Relaxed structures: amorphous C70H20Si10 at 2.401 g/cm³

A learned potential made each cell by melting and quenching, and DFT then relaxed it at 0 K.

A cell of the glass, at a fixed density (83 C, 24 H and 12 Si atoms), relaxed in r2SCAN+rVV10:
119
Lattice="9.7934 0 0 0 9.7934 0 0 0 9.7934" pbc="T T T"
C 7.489 1.785 0.044
Si 6.419 0.277 0.234
C 3.387 6.655 0.188
H 2.475 7.25 0.191
H 5.948 7.441 0.215
C 3.399 9.661 0.181
C 4.915 3.313 0.299
C 3.062 5.143 0.326
C 0.999 9.474 0.386
Si 8.914 6.809 0.515
Si 7.742 4.904 0.571
C 4.432 4.647 0.672
C 9.486 0.087 0.838
C 2.165 0.211 0.825
C 4.626 0.128 0.913
C 8.432 2.282 1.086
H 5.326 2.877 1.207
H 2.368 4.991 1.164
C 9.487 1.402 1.416
C 5.067 5.593 1.384
C 8.567 3.591 1.482
C 4.23 6.858 1.474
C 2.103 1.199 1.796
Si 8.555 8.562 1.848
C 6.444 5.458 1.875
H 1.312 7.637 1.941
Si 5.299 8.385 1.894
C 6.914 9.318 1.867
C 4.514 1.101 2.024
C 0.872 1.866 1.986
C 3.285 1.68 2.346
H 6.797 6.388 2.345
C 9.577 3.977 2.399
C 0.887 3.126 2.555
H 6.528 4.693 2.66
C 3.295 6.873 2.734
C 2.038 7.702 2.741
C 6.747 0.634 2.849
C 5.626 1.477 2.808
H 2.978 5.833 2.88
C 9.562 5.169 3.123
C 3.204 2.77 3.216
H 8.66 5.762 3.162
C 2.019 3.498 3.282
C 5.197 8.205 3.704
C 5.518 2.521 3.766
C 4.307 3.189 3.949
C 1.847 8.337 3.939
C 4.018 7.33 4.02
C 7.474 0.722 4.059
C 0.734 5.35 4.118
Si 8.874 8.25 4.076
H 0.706 0.336 4.166
C 1.894 4.548 4.17
C 0.682 9.093 4.529
C 6.615 2.88 4.571
H 4.326 6.492 4.646
C 7.662 1.952 4.717
C 3.018 8.164 4.719
C 6.04 8.543 4.718
C 7.432 9.231 4.792
H 9.658 2.252 4.942
C 4.132 4.113 4.997
C 2.833 4.624 5.224
C 0.492 6.129 5.24
C 6.506 4.046 5.386
C 9.041 6.885 5.407
C 8.786 2.235 5.626
H 2.775 1.496 5.676
C 5.243 4.554 5.724
C 7.755 4.653 5.735
C 7.861 6.039 5.719
H 9.754 4.055 6.011
C 3.164 8.589 6.018
C 5.698 8.269 6.105
C 0.587 9.029 6.084
C 8.773 3.683 6.255
C 2.341 5.053 6.439
C 1.118 5.72 6.403
C 9.278 7.937 6.522
C 2.748 1.778 6.735
H 1.081 2.954 6.664
C 4.415 8.381 6.694
Si 7.524 9.011 6.748
Si 9.722 0.93 6.826
H 5.115 2.478 6.783
C 5.183 5.531 6.781
Si 6.552 6.692 6.783
C 1.926 8.798 6.756
H 6.629 1.599 6.869
H 3.314 2.697 6.853
C 1.346 2.062 7.228
H 3.25 1.016 7.315
C 5.749 1.901 7.443
C 0.343 5.858 7.59
H 5.207 0.998 7.724
C 3.012 4.967 7.726
C 4.237 5.735 7.733
C 9.617 7.118 7.693
C 8.715 3.838 7.872
H 6.87 5.06 8.056
C 4.209 8.127 8.12
C 2.007 8.877 8.109
H 8.933 2.839 8.266
C 0.139 4.612 8.318
C 7.423 4.299 8.584
C 7.176 9.22 8.571
C 1.308 2.462 8.702
C 4.133 6.865 8.656
C 1.183 3.895 8.805
C 3.299 9.064 8.763
Si 6.318 2.884 8.906
C 2.444 4.625 8.892
Si 8.631 0.54 8.952
Si 7.066 7.447 9.01
C 0.007 7.658 8.959
C 0.934 8.679 9.035
H 2.105 2.026 9.294
H 4.07 2.686 9.786

A cell of the glass, at a fixed density (84 C, 24 H and 12 Si atoms), relaxed in r2SCAN+rVV10:
120
Lattice="9.8222 0 0 0 9.8222 0 0 0 9.8222" pbc="T T T"
C 6.597 5.919 0.036
Si 8.621 0.465 0.051
Si 7.211 4.182 0.084
C 2.745 9.614 0.129
C 9.717 2.02 0.159
C 0.028 6.827 0.324
C 1.683 4.186 0.387
C 3.352 7.349 0.412
C 0.161 8.153 0.728
C 4.193 3.689 0.829
C 0.293 4.393 0.849
C 9.328 3.2 0.892
H 4.664 5.845 1.078
C 6.786 6.762 1.101
C 2.928 4.593 1.185
C 9.561 5.677 1.176
C 3.62 6.079 1.257
Si 6.003 8.457 1.339
C 3.119 8.681 1.277
Si 1.026 0.94 1.368
Si 6.581 1.944 1.473
C 8.025 3.223 1.633
C 5.028 3.019 1.861
C 0.563 8.91 1.927
C 4.392 9.144 2.082
Si 7.586 9.784 2.118
Si 8.159 6.307 2.34
C 2.023 8.667 2.354
Si 3.992 1.378 2.542
C 2.191 1.381 2.634
C 2.686 4.669 2.719
C 3.502 6.048 2.832
C 8.36 3.202 3.173
C 5.364 3.708 3.208
H 3.023 3.769 3.212
C 2.079 0.051 3.324
Si 9.181 8.323 3.251
C 5.799 5.124 3.388
C 4.914 6.155 3.371
Si 1.981 7.178 3.389
Si 1.003 5.183 3.544
C 4.768 8.69 3.497
H 7.683 1.173 3.745
H 6.082 3.06 3.702
H 9.454 1.369 3.78
H 4.507 3.634 3.85
C 9.406 4.036 3.821
C 7.22 5.416 3.827
C 5.35 7.453 3.878
C 8.497 1.875 3.961
C 4.624 1.244 4.233
C 7.928 4.184 4.243
C 4.997 9.72 4.412
H 0.114 3.384 4.519
C 1.573 9.594 4.58
C 1.037 8.223 4.684
H 2.468 3.086 5.049
H 3.383 5.68 4.999
C 6.225 7.401 5.021
C 7.236 6.328 5.067
H 8.234 6.788 5.152
C 8.195 2.179 5.393
C 4.766 1.877 5.502
C 7.566 3.421 5.5
C 1.3 5.277 5.499
H 2.109 1.577 5.612
C 3.169 3.715 5.586
C 1.584 0.641 5.717
C 5.453 9.508 5.746
C 2.815 5.134 5.767
C 4.397 3.262 5.883
H 0.866 4.35 5.895
H 3.073 7.585 5.903
H 7.159 5.73 5.98
C 0.705 7.741 6.008
C 6.144 8.326 6.056
H 8.535 0.238 6.252
C 0.657 6.361 6.345
C 5.206 0.893 6.404
C 8.162 1.243 6.407
C 5.331 4.245 6.52
C 6.69 3.646 6.594
C 1.139 0.246 6.943
C 3.333 7.212 6.887
C 3.391 5.724 7.043
C 0.589 8.705 7.038
C 4.867 5.338 7.179
H 3.496 1.261 7.293
H 7.795 7.719 7.326
H 5.313 1.04 7.449
C 6.738 7.995 7.432
H 3.71 9.137 7.47
C 7.487 1.565 7.569
C 0.306 5.94 7.642
C 6.72 2.75 7.664
C 3.722 8.107 7.785
H 0.328 4.88 7.861
H 2.838 5.402 7.939
H 0.135 2.771 7.958
C 1.524 1.033 8.248
C 3.012 1.486 8.241
Si 5.711 6.549 8.328
C 0.203 8.221 8.261
C 6.531 9.083 8.43
C 7.167 0.599 8.66
C 0.765 2.327 8.742
C 0.102 6.877 8.653
C 3.165 2.853 8.764
H 8.273 4.101 8.896
C 5.924 2.856 8.988
C 4.417 7.745 9.065
C 1.888 3.254 9.219
C 3.646 0.645 9.344
C 4.424 3.31 9.321
C 1.452 0.076 9.432
C 5.444 8.911 9.356
C 0.2 9.071 9.419
C 4.984 0.493 9.523
C 6.115 1.401 9.502
H 2.429 7.187 9.671

A cell of the glass, at a fixed density (84 C, 24 H and 12 Si atoms), relaxed in r2SCAN+rVV10:
120
Lattice="9.8222 0 0 0 9.8222 0 0 0 9.8222" pbc="T T T"
C 6.683 1.89 0.046
H 5.696 2.331 0.076
C 3.916 3.835 0.062
C 8.938 7.263 0.361
C 3.589 7.565 0.358
C 9.152 3.693 0.629
C 3.919 6.203 0.581
C 9.497 8.546 0.607
C 8.338 4.907 0.843
C 3.343 1.22 0.912
C 9.161 6.144 1.233
H 2.127 9.429 1.172
C 9.813 1.388 1.259
C 3.903 8.485 1.337
C 3.566 3.555 1.393
H 1.584 6.521 1.453
C 9.148 2.624 1.622
H 7.635 4.677 1.64
C 3.106 9.718 1.58
Si 7.291 1.964 1.845
C 3.083 2.298 1.762
C 0.198 8.936 1.839
C 4.107 5.814 1.923
C 0.803 5.919 1.902
C 0.576 0.489 2.132
H 1.605 3.895 2.128
C 3.831 4.506 2.374
C 4.698 8.069 2.399
H 6.595 5.674 2.502
H 9.389 2.949 2.628
C 1.075 4.695 2.591
H 5.858 3.941 2.692
C 9.547 6.566 2.666
C 4.625 6.757 2.775
C 0.038 8.008 2.994
C 2.836 0.024 3.112
C 2.467 2.168 3.051
Si 6.695 0.099 3.237
C 6.523 3.23 3.165
C 1.555 0.887 3.264
H 7.047 7.094 3.311
C 5.134 8.982 3.435
C 6.692 6.074 3.512
H 4.927 1.852 3.631
H 0.938 7.995 3.627
C 9.159 5.554 3.664
C 3.69 4.224 3.752
C 0.31 4.527 3.765
C 7.54 3.844 4.034
C 5.229 6.303 4.046
Si 8.522 8.806 4.036
C 3.817 9.472 3.996
C 5.767 2.346 4.136
C 2.889 3.066 4.054
C 7.794 5.285 4.194
C 8.497 2.967 4.549
C 0.826 0.946 4.627
C 0.035 3.367 4.584
C 4.19 5.317 4.6
C 6.68 1.275 4.747
C 8.15 1.616 4.682
C 9.17 0.571 4.797
H 5.355 2.97 4.936
Si 5.445 7.882 5.134
C 0.903 2.33 5.229
H 1.382 0.256 5.261
C 2.34 2.82 5.407
C 3.362 5.932 5.539
C 3.892 9.05 5.466
H 1.372 7.85 5.623
H 0.033 5.861 6.039
Si 2.799 7.69 6.011
Si 7.657 7.947 5.962
Si 8.383 5.73 6.102
C 6.131 1.091 6.179
C 2.047 3.958 6.331
C 2.885 1.728 6.352
C 2.546 5.218 6.456
Si 4.342 0.673 6.555
Si 8.903 0.001 6.734
H 6.643 0.297 6.73
H 6.377 2.013 6.733
C 0.645 2.178 6.76
Si 5.881 4.489 6.94
C 1.833 1.3 7.119
H 8.395 2.536 7.08
C 1.069 3.538 7.194
C 7.634 4.688 7.334
C 9.138 1.79 7.389
Si 4.953 6.918 7.525
C 2.245 5.906 7.664
C 3.047 7.142 7.79
C 1.709 0.098 7.944
H 0.485 8.115 7.907
H 4.214 2.98 7.955
C 0.357 9.198 7.981
C 0.648 4.219 8.314
C 4.117 0.346 8.498
C 2.825 9.364 8.513
C 1.316 5.435 8.569
C 5.375 5.362 8.574
C 5.809 8.245 8.607
C 9.459 2.047 8.829
C 7.267 8.198 8.773
C 5.462 9.643 8.865
C 3.93 2.789 8.984
Si 7.332 5.38 8.973
C 2.747 7.97 9.011
C 7.759 9.464 9.025
C 6.621 0.526 9.25
C 9.699 3.409 9.216
C 7.95 7.072 9.214
H 7.301 2.58 9.285
H 1.708 7.798 9.319
C 9.279 9.514 9.302
C 3.749 1.484 9.409
C 4.339 5.15 9.528
H 1.164 5.945 9.501
H 5.45 7.742 9.519
C 9.542 1.057 9.74

A cell of the glass, at a fixed density (84 C, 24 H and 12 Si atoms), relaxed in r2SCAN+rVV10:
120
Lattice="9.8222 0 0 0 9.8222 0 0 0 9.8222" pbc="T T T"
C 0.971 1.405 0.006
H 6.926 3.594 0.104
C 3.451 1.091 0.259
Si 5.201 1.62 0.376
C 2.22 1.658 0.545
C 9.727 2.202 0.51
C 7.935 3.748 0.502
H 0.596 8.924 0.548
H 8.531 7.742 0.619
C 7.731 9.75 0.597
C 3.144 3.849 0.936
C 0.669 5.287 0.882
C 6.195 9.748 0.861
C 7.995 5.204 0.972
C 5.527 5.191 1.192
C 2.315 2.84 1.41
C 9.27 5.639 1.407
H 8.245 0.135 1.533
C 6.838 5.814 1.467
C 3.144 5.139 1.558
C 4.29 5.856 1.673
C 9.372 2.369 1.836
C 8.077 2.995 1.851
Si 5.418 3.389 1.915
C 1.815 5.629 1.901
C 1.795 7.13 2.154
C 4.294 7.161 2.242
C 3.051 7.857 2.328
C 0.556 7.537 2.55
C 6.831 6.795 2.554
Si 5.744 9.406 2.619
H 0.032 9.666 2.568
C 1.708 2.8 2.682
C 7.022 3.024 2.724
C 9.316 6.358 2.759
C 0.493 2.129 2.934
C 5.561 7.573 2.878
C 3.012 9.156 2.931
C 4.082 0.135 3.2
C 1.423 4.936 3.208
C 0.185 8.764 3.152
H 2.045 9.499 3.295
C 7.962 6.759 3.37
H 8.266 0.811 3.549
H 6.744 0.099 3.556
C 0.262 5.458 3.695
Si 4.01 3.171 3.756
C 2.154 3.736 3.792
C 3.998 1.269 4.123
C 0.18 1.768 4.253
H 2.876 7.271 4.376
C 8.714 1.067 4.505
Si 6.729 3.064 4.508
C 0.057 8.741 4.529
C 7.791 6.788 4.821
C 5.161 3.861 4.927
H 3.906 5.974 4.86
Si 5.129 7.978 4.891
H 2.117 5.492 5.074
C 0.085 5.638 5.065
H 0.51 7.924 5.064
C 1.702 3.27 5.155
C 3.578 6.979 5.158
C 9.26 9.731 5.226
H 9.089 3.62 5.266
C 4.369 1.033 5.402
C 0.98 2.058 5.37
C 7.776 1.78 5.471
C 6.607 7.065 5.472
C 8.123 3.304 5.623
C 8.894 6.317 5.663
C 1.338 5.441 5.816
H 4.284 1.863 6.099
C 4.815 9.598 6.069
C 1.457 4.047 6.28
C 4.786 4.265 6.315
H 4.03 5.056 6.354
C 2.824 7.114 6.442
C 9.051 0.042 6.679
C 1.59 6.587 6.65
C 7.804 0.932 6.774
C 0.657 2.004 6.817
H 2.756 9.817 6.82
H 4.267 3.457 6.859
C 6.552 6.641 6.889
C 7.768 3.806 6.991
C 9.048 6.781 7.054
H 8.9 8.894 7.117
Si 6.291 4.815 7.248
C 3.694 9.355 7.16
Si 6.147 0.249 7.333
C 0.837 3.286 7.363
H 8.558 4.455 7.376
C 0.244 0.81 7.496
C 0.551 7.079 7.514
C 3.361 7.886 7.509
C 7.791 7.136 7.647
H 2.396 5.07 7.817
H 5.278 2.52 7.985
Si 5.081 7.096 8.026
Si 7.708 2.313 8.068
C 5.925 1.782 8.468
C 1.025 7.951 8.568
C 6.139 8.507 8.609
H 3.404 3.163 8.709
C 0.298 3.785 8.667
C 7.536 8.031 8.652
C 2.4 8.156 8.662
C 0.48 0.463 8.793
C 2.37 5.068 8.893
Si 3.619 9.476 9.12
Si 5.109 5.063 9.195
H 2.63 6.067 9.238
C 3.476 4.071 9.312
C 8.948 3.028 9.375
C 1.002 4.723 9.398
C 0.14 8.903 9.377
C 8.441 8.556 9.707
C 5.418 9.085 9.673
H 7.938 0.807 9.8

A cell of the glass, at a fixed density (84 C, 24 H and 12 Si atoms), relaxed in r2SCAN+rVV10:
120
Lattice="9.8222 0 0 0 9.8222 0 0 0 9.8222" pbc="T T T"
C 4.045 2.493 0.155
C 8.976 6.721 0.215
C 9.139 9.185 0.225
C 3.135 7.382 0.338
C 0.393 0.422 0.437
C 2.756 1.971 0.474
C 8.689 4.294 0.487
Si 5.117 5.972 0.505
C 9.601 7.882 0.726
C 6.354 2.862 0.828
C 9.269 5.516 0.906
C 5.136 2.094 1.015
C 3.295 6.127 0.986
Si 4.124 8.852 1.065
C 8.749 3.109 1.279
C 1.361 0.248 1.481
C 2.563 1.005 1.491
C 7.6 2.41 1.467
Si 6.124 7.794 1.549
Si 7.824 9.364 1.718
H 0.993 3.208 1.82
Si 5.93 4.391 1.939
C 0.484 7.878 1.963
C 4.962 1.348 2.159
C 9.783 5.599 2.214
C 3.73 0.568 2.318
C 0.001 3.116 2.275
C 3.617 5.844 2.313
C 7.489 1.349 2.445
C 1.171 9.012 2.415
H 3.504 3.698 2.504
C 4.184 4.515 2.765
C 0.361 6.758 2.827
C 9.601 4.416 3.042
Si 4.429 7.337 3.119
C 6.097 1.241 3.154
C 9.756 2.017 3.235
C 8.657 1.297 3.394
C 6.99 4.541 3.504
C 7.965 8.892 3.549
Si 6.131 9.186 3.748
H 0.573 4.428 3.761
C 8.326 4.608 3.828
H 8.269 7.881 3.775
C 1.694 9.072 3.788
H 0.771 1.89 3.908
Si 3.575 9.223 3.89
H 1.53 0.262 4.193
C 4.47 4.574 4.27
C 0.433 6.973 4.289
C 8.557 0.199 4.396
C 5.954 4.268 4.579
H 1.95 5.206 4.575
H 4.34 5.65 4.551
Si 6.196 2.386 4.719
H 7.162 6.795 4.73
C 1.263 8.061 4.778
H 9.548 9.776 4.778
C 3.441 3.809 5.095
C 2.128 4.253 5.057
C 8.791 5.05 5.187
C 9.572 6.285 5.238
C 7.724 0.684 5.577
C 1.071 3.515 5.647
C 6.848 7.042 5.735
C 3.943 8.971 5.7
C 7.77 2.106 5.807
C 9.546 3.938 5.842
H 7.925 5.171 5.826
C 3.734 2.677 5.879
C 5.996 4.728 6.008
C 1.64 8.127 6.114
Si 5.679 8.481 6.072
C 6.685 0.118 6.194
C 1.397 2.27 6.218
H 8.31 8.454 6.191
C 2.692 1.875 6.347
C 5.104 2.415 6.309
C 8.606 3.083 6.366
C 6.08 6.005 6.385
C 9.397 6.756 6.637
C 8.054 7.508 6.644
C 2.877 8.654 6.613
H 0.613 1.713 6.717
H 9.64 9.593 6.739
C 5.858 3.616 6.942
H 2.929 1.029 6.972
C 7.312 2.919 7.022
C 0.667 7.664 7.21
H 9.325 5.866 7.273
Si 5.724 1.091 7.481
H 4.369 6.62 7.474
C 5.45 6.511 7.642
C 0.05 9.036 7.648
H 3.073 4.883 7.759
C 6.009 7.937 7.954
C 3.168 8.595 7.995
C 7.616 7.867 8.137
H 0.859 9.588 8.114
H 0.867 3.922 8.246
H 8.103 0.156 8.3
C 7.076 2.174 8.321
C 2.994 4.048 8.448
C 5.502 3.976 8.444
C 1.37 7.049 8.387
C 8.609 9.064 8.557
H 7.926 1.657 8.735
H 9.596 1.782 8.71
C 1.756 3.524 8.721
C 5.767 5.492 8.66
Si 4.794 9.18 8.663
H 1.007 6.131 8.823
C 7.212 5.568 8.938
C 2.5 7.661 8.872
C 4.169 3.469 8.959
C 7.953 6.734 9.053
C 6.636 3.29 9.236
C 7.663 4.364 9.398
C 0.501 1.546 9.475
C 1.64 2.369 9.513
